Relaxed structures from a DFT study of the aqueous equilibrium [MoF4(H2O)2]⁻ + F⁻ ⇌ [MoF5(H2O)]²⁻ + H2O

They can include metastable forms and fragments. Learned potentials proposed many of the starting structures.

A dissolved species (5 F, 2 H, 1 Mo and 1 O atoms, charge -2, quartet), relaxed in B3LYP-D4 in a continuum of water:
9
pbc="F F F"
Mo -0.615 0.183 0.07
F -0.248 1.363 1.726
F -0.072 1.756 -1.155
F -0.883 -1.022 -1.587
F -2.571 0.754 0.033
F -1.046 -1.425 1.295
O 1.541 -0.451 0.145
H 2.164 0.162 -0.281
H 1.73 -1.32 -0.246

A dissolved species (5 F, 2 H, 1 Mo and 1 O atoms, charge -2, quartet), relaxed in B3LYP-D4 in a continuum of water:
9
pbc="F F F"
Mo -0.01 0.642 0.068
F 0.776 0.59 1.979
F 0.051 2.679 0.04
F -0.797 0.583 -1.843
F 1.9 0.516 -0.711
F -1.923 0.655 0.848
O -0.084 -1.604 0.132
H -0.687 -2.017 -0.509
H 0.773 -2.043 -0.003

A dissolved species (5 F, 2 H, 1 Mo and 1 O atoms, charge -2, quartet), relaxed in B3LYP-D4 in a continuum of water:
9
pbc="F F F"
Mo -0.306 0.199 0.532
F -0.996 1.911 -0.395
F -1.863 -0.875 -0.302
F 0.45 -1.536 1.36
F -1.404 0.594 2.204
F 1.307 1.249 1.283
O 0.916 -0.212 -1.309
H 0.403 -0.337 -2.125
H 1.493 -0.992 -1.248

A dissolved species with 12 outer waters (5 F, 26 H, 1 Mo and 13 O atoms, charge -2, quartet), relaxed in B3LYP-D4 in a continuum of water:
45
pbc="F F F"
Mo 0.803 1.248 0.05
F 1.581 1.093 1.946
F 0.795 3.288 0.212
F 0.065 1.429 -1.892
F 2.711 1.282 -0.719
F -1.149 1.133 0.807
O 0.774 -0.906 -0.144
H 0.015 -1.366 -0.587
H 1.225 -1.557 0.455
O 0.37 -0.737 -3.425
H 0.246 0.108 -2.932
H -0.173 -1.364 -2.91
O 3.067 -0.645 -2.541
H 2.156 -0.782 -2.885
H 2.967 0.089 -1.888
O 2.429 -2.23 3.873
H 1.73 -1.527 3.99
H 2.17 -2.949 4.468
O -3.166 4.311 -1.431
H -4.067 4.178 -1.098
H -2.925 3.449 -1.861
O -1.304 -2.005 -1.465
H -1.597 -2.888 -1.196
H -2.029 -1.382 -1.206
O -2.998 -0.013 -0.704
H -2.367 0.444 -0.093
H -3.796 -0.186 -0.183
O -1.404 4.734 0.722
H -0.608 4.188 0.528
H -2.014 4.57 -0.03
O -2.445 1.955 -2.6
H -2.863 1.267 -2.039
H -1.488 1.839 -2.389
O 2.018 -2.806 1.271
H 2.191 -2.637 2.237
H 1.483 -3.614 1.242
O 0.598 -0.256 3.973
H -0.223 -0.598 3.551
H 0.989 0.304 3.255
O 3.865 -2.753 -0.903
H 3.26 -2.757 -0.135
H 3.547 -2.017 -1.477
O -1.613 -0.969 2.427
H -1.381 -1.753 1.906
H -1.446 -0.211 1.819

A dissolved species with 12 outer waters (5 F, 26 H, 1 Mo and 13 O atoms, charge -2, quartet), relaxed in B3LYP-D4 in a continuum of water:
45
pbc="F F F"
Mo -0.215 0.23 -0.053
F 1.234 -0.121 1.393
F -0.015 2.264 0.259
F -1.612 0.559 -1.52
F 1.278 0.29 -1.491
F -1.684 0.119 1.409
O -0.555 -1.888 -0.39
H -0.923 -2.051 -1.301
H 0.181 -2.537 -0.24
O -2.148 3.798 -0.137
H -1.317 3.282 -0.002
H -2.022 4.614 0.37
O 2.35 3.535 0.079
H 2.679 3.156 -0.767
H 1.453 3.141 0.165
O 1.48 -3.564 0.212
H 1.407 -3.288 1.167
H 1.253 -4.505 0.183
O -3.695 1.882 1.178
H -3.232 2.617 0.713
H -2.995 1.197 1.283
O -1.599 -1.796 -2.852
H -0.779 -1.893 -3.394
H -1.656 -0.846 -2.605
O -1.665 -2.122 2.876
H -2.164 -2.783 2.372
H -1.713 -1.302 2.329
O 0.795 -2.243 -4.169
H 0.817 -3.131 -4.556
H 1.429 -2.275 -3.408
O 2.469 -2.049 -2
H 2.209 -2.629 -1.255
H 2.081 -1.173 -1.771
O 3.366 1.504 1.759
H 3.1 2.277 1.213
H 2.612 0.883 1.652
O 3.024 2.143 -2.251
H 2.394 1.428 -1.994
H 3.901 1.737 -2.189
O 1.109 -2.46 2.643
H 0.134 -2.479 2.785
H 1.245 -1.565 2.25
O -4.434 2.756 3.664
H -5.398 2.847 3.632
H -4.181 2.441 2.759
